Relaxed crystal structures

Na2Mg3Cl8 (R-3m), relaxed in r2SCAN+rVV10:
{"group": "R-3m", "cell": {"a": 7.302, "c": 19.368}, "sites": [["Na", "6c", 0, 0, 0.1588], ["Mg", "9e", 0.5, 0, 0], ["Cl", "6c", 0, 0, 0.4048], ["Cl", "18h", 0.8259, 0.1741, 0.0725]]}

Na2Ti3Cl8 (R3m), relaxed in r2SCAN+rVV10:
{"group": "R3m", "cell": {"a": 6.894, "c": 20.217}, "sites": [["Na", "3a", 0, 0, 0.154], ["Na", "3a", 0, 0, 0.8227], ["Ti", "9b", 0.4721, 0.5279, -0.0042], ["Cl", "3a", 0, 0, 0.4172], ["Cl", "3a", 0, 0, 0.5994], ["Cl", "9b", 0.8329, 0.1671, 0.0628], ["Cl", "9b", 0.1678, 0.8322, 0.9171]]}

Na3YCl6 (P21/c), relaxed in r2SCAN+rVV10:
{"group": "P2_1/n", "cell": {"a": 6.705, "b": 7.229, "c": 10.036, "beta": 91.31}, "sites": [["Y", "2a", 0, 0, 0], ["Na", "2d", 0, 0, 0.5], ["Na", "4e", 0.5334, 0.9124, 0.2416], ["Cl", "4e", 0.1477, 0.0633, 0.2425], ["Cl", "4e", 0.169, 0.3083, 0.9201], ["Cl", "4e", 0.32, 0.8198, 0.9314]]}

Na3I2Cl (P-3m1), relaxed in r2SCAN+rVV10:
{"group": "P-3m1", "cell": {"a": 4.343, "c": 10.591}, "sites": [["Cl", "1a", 0, 0, 0], ["Na", "2d", "1/3", "2/3", 0.1392], ["I", "2d", "2/3", "1/3", 0.3199], ["Na", "1b", 0, 0, 0.5]]}

Na3InCl6 (Cmcm), relaxed in r2SCAN+rVV10:
{"group": "Cmcm", "cell": {"a": 11.815, "b": 6.593, "c": 13.294}, "sites": [["In", "4a", 0, 0, 0], ["Na", "8e", 0.3299, 0, 0], ["Na", "4c", 0, 0.6572, 0.25], ["Cl", "8f", 0, 0.3179, 0.1096], ["Cl", "16h", 0.1504, 0.8453, 0.1111]]}

Na3InCl6 (P63/mcm), relaxed in r2SCAN+rVV10:
{"group": "P6_3/mcm", "cell": {"a": 6.729, "c": 13.826}, "sites": [["In", "2b", 0, 0, 0], ["Na", "4d", "1/3", "2/3", 0], ["Na", "2a", 0, 0, 0.25], ["Cl", "12k", 0.3043, 0, 0.1076]]}

Na3MoCl6 (P63/mcm), relaxed in r2SCAN+rVV10:
{"group": "P6_3/mcm", "cell": {"a": 6.686, "c": 13.724}, "sites": [["Mo", "2b", 0, 0, 0], ["Na", "4d", "1/3", "2/3", 0], ["Na", "2a", 0, 0, 0.25], ["Cl", "12k", 0.2981, 0, 0.1056]]}

Na3VCl6 (P63/mcm), relaxed in r2SCAN+rVV10:
{"group": "P6_3/mcm", "cell": {"a": 6.657, "c": 13.662}, "sites": [["V", "2b", 0, 0, 0], ["Na", "4d", "1/3", "2/3", 0], ["Na", "2a", 0, 0, 0.25], ["Cl", "12k", 0.2916, 0, 0.1032]]}

Na3MoCl6 (P-31c), relaxed in r2SCAN+rVV10:
{"group": "P-31c", "cell": {"a": 6.785, "c": 12.159}, "sites": [["Mo", "2c", "1/3", "2/3", 0.25], ["Na", "2a", 0, 0, 0.25], ["Na", "4f", "1/3", "2/3", 0.5379], ["Cl", "12i", 0.6324, 0.6798, 0.3695]]}
